Relaxed crystal structures

BaB4S7 (Pmn21), relaxed in HSE06:
{"group": "Pmn2_1", "cell": {"a": 13.36, "b": 5.567, "c": 5.355}, "sites": [["Ba", "2a", 0, 0.2003, 0], ["B", "4b", 0.1243, 0.6722, 0.4093], ["B", "4b", 0.2481, 0.1753, 0.4306], ["S", "2a", 0, 0.8089, 0.5267], ["S", "4b", 0.1281, 0.7151, 0.0545], ["S", "4b", 0.1284, 0.3419, 0.504], ["S", "4b", 0.2368, 0.8465, 0.5555]]}

SrGa4Se7 (Pmn21), relaxed in HSE06:
{"group": "Pmn2_1", "cell": {"a": 15.684, "b": 6.614, "c": 6.387}, "sites": [["Sr", "2a", 0, 0.1017, 0], ["Ga", "4b", 0.1216, 0.6586, 0.2632], ["Ga", "4b", 0.2502, 0.8276, 0.7779], ["Se", "2a", 0, 0.8359, 0.4021], ["Se", "4b", 0.1146, 0.709, 0.8902], ["Se", "4b", 0.115, 0.3114, 0.3686], ["Se", "4b", 0.2466, 0.1829, 0.8898]]}

BaIn4Se7 (Pmn21), relaxed in HSE06:
{"group": "Pmn2_1", "cell": {"a": 16.514, "b": 6.973, "c": 6.618}, "sites": [["Ba", "2a", 0, 0.1098, 0], ["In", "4b", 0.12, 0.6602, 0.3087], ["In", "4b", 0.2491, 0.1771, 0.3197], ["Se", "2a", 0, 0.8644, 0.4361], ["Se", "4b", 0.1086, 0.3047, 0.4084], ["Se", "4b", 0.1104, 0.7051, 0.9197], ["Se", "4b", 0.2404, 0.1893, 0.9189]]}

BaIn4Te7 (Pmn21), relaxed in HSE06:
{"group": "Pmn2_1", "cell": {"a": 17.592, "b": 7.478, "c": 7.208}, "sites": [["Ba", "2a", 0, 0.1003, 0], ["In", "4b", 0.1215, 0.6557, 0.2672], ["In", "4b", 0.2498, 0.8294, 0.7777], ["Te", "2a", 0, 0.8521, 0.413], ["Te", "4b", 0.1087, 0.7027, 0.8838], ["Te", "4b", 0.1093, 0.3008, 0.3797], ["Te", "4b", 0.2379, 0.1945, 0.8825]]}

BaGa4Se7 (Pc), relaxed in HSE06:
{"group": "Pc", "cell": {"a": 7.701, "b": 6.605, "c": 14.962, "beta": 120.8}, "sites": [["Ba", "2a", 0, 0.1311, 0], ["Ga", "2a", 0.0735, 0.3611, 0.3198], ["Ga", "2a", 0.3317, 0.1202, 0.8258], ["Ga", "2a", 0.5521, 0.3528, 0.3024], ["Ga", "2a", 0.5658, 0.4724, 0.0435], ["Se", "2a", 0.2354, 0.422, 0.5017], ["Se", "2a", 0.2366, 0.4597, 0.7397], ["Se", "2a", 0.4585, 0.0272, 0.2238], ["Se", "2a", 0.5708, 0.1199, 0.0082], ["Se", "2a", 0.7424, 0.4666, 0.7352], ["Se", "2a", 0.7755, 0.3696, 0.4861], ["Se", "2a", 1.0048, -0.0117, 0.7776]]}

BaAl4Se7 (Pc), relaxed in HSE06:
{"group": "Pc", "cell": {"a": 7.689, "b": 6.584, "c": 14.902, "beta": 120.88}, "sites": [["Ba", "2a", 0, 0.1278, 0], ["Al", "2a", 0.0743, 0.3633, 0.3194], ["Al", "2a", 0.3335, 0.1185, 0.8258], ["Al", "2a", 0.5535, 0.3551, 0.3021], ["Al", "2a", 0.5646, 0.4707, 0.0415], ["Se", "2a", 0.0108, 0.0153, 0.2779], ["Se", "2a", 0.2364, 0.4242, 0.5001], ["Se", "2a", 0.2407, 0.458, 0.7418], ["Se", "2a", 0.4618, 0.0295, 0.2261], ["Se", "2a", 0.5691, 0.1207, 0.0073], ["Se", "2a", 0.742, 0.4716, 0.7333], ["Se", "2a", 0.7727, 0.3706, 0.4853]]}

SrB4S7 (Pmn21), relaxed in HSE06:
{"group": "Pmn2_1", "cell": {"a": 13.209, "b": 5.498, "c": 5.299}, "sites": [["Sr", "2a", 0, 0.192, 0], ["B", "4b", 0.1233, 0.6722, 0.4083], ["B", "4b", 0.2479, 0.1748, 0.4265], ["S", "2a", 0, 0.8169, 0.527], ["S", "4b", 0.1253, 0.3374, 0.5008], ["S", "4b", 0.126, 0.7157, 0.0499], ["S", "4b", 0.2387, 0.8425, 0.5503]]}

BaAl4S7 (Pmn21), relaxed in HSE06:
{"group": "Pmn2_1", "cell": {"a": 14.981, "b": 6.265, "c": 5.915}, "sites": [["Ba", "2a", 0, 0.1457, 0], ["Al", "4b", 0.1194, 0.67, 0.3966], ["Al", "4b", 0.2474, 0.1839, 0.4139], ["S", "2a", 0, 0.8541, 0.5094], ["S", "4b", 0.1167, 0.3272, 0.4991], ["S", "4b", 0.12, 0.6971, 0.0188], ["S", "4b", 0.2521, 0.1672, 0.0242]]}
